Relaxed structures: P-3m1 HfS2(0001) on P-3m1 HfSe2(0001)

1 cell of HfS2(0001) on 1 of HfSe2(0001), with [1-210] along [11-20]; the film is strained by +3.4% and +3.4% in the plane and −2.2% along its normal. The learned potential PET-MAD placed the film on the substrate, for up to three pairs of terminations. DFT then relaxed up to 6 Å on each side of the interface, with the rest of the substrate held and the rest of the film rigid, and the same atoms of each slab alone.

The interface (8 Hf, 8 S and 8 Se atoms), relaxed in r2SCAN+rVV10:
24
Lattice="3.7548 0 0 -1.8774 3.2517 0 0 0 60.48" pbc="T T F"
Se 1.875 1.083 7.834
Hf 1.873 3.245 9.388
Se -0.002 2.17 10.939
Se 1.877 1.084 14.045
Hf 0 0 15.6
Se 0 2.168 17.155
Se 1.877 1.084 20.235
Hf 0 0 21.79
Se 0 2.168 23.345
Se 1.884 1.091 26.442
Hf 0.006 0.008 28
Se 0.006 2.176 29.559
S 1.88 1.103 32.612
Hf 0.003 0.019 33.993
S 0.003 2.187 35.374
S 1.878 1.11 38.388
Hf 0 0.026 39.765
S 0.001 2.194 41.143
S 1.878 1.11 44.143
Hf 0 0.026 45.521
S 0.001 2.194 46.898
S 1.883 1.104 49.909
Hf 0.01 0.015 51.283
S 0.008 2.189 52.658

The strained slab of P-3m1 HfS2(0001) alone (4 Hf and 8 S atoms), relaxed in r2SCAN+rVV10:
12
Lattice="3.7548 0 0 -1.8774 3.2517 0 0 0 33.6" pbc="T T F"
S 1.871 1.102 6.788
Hf 3.744 0.016 8.165
S -0.009 2.188 9.539
S 1.877 1.113 12.541
Hf -0.001 0.029 13.918
S 0 2.197 15.296
S 1.877 1.113 18.297
Hf -0.001 0.029 19.674
S 0 2.197 21.052
S 1.882 1.107 24.062
Hf 0.008 0.018 25.437
S 0.006 2.192 26.811
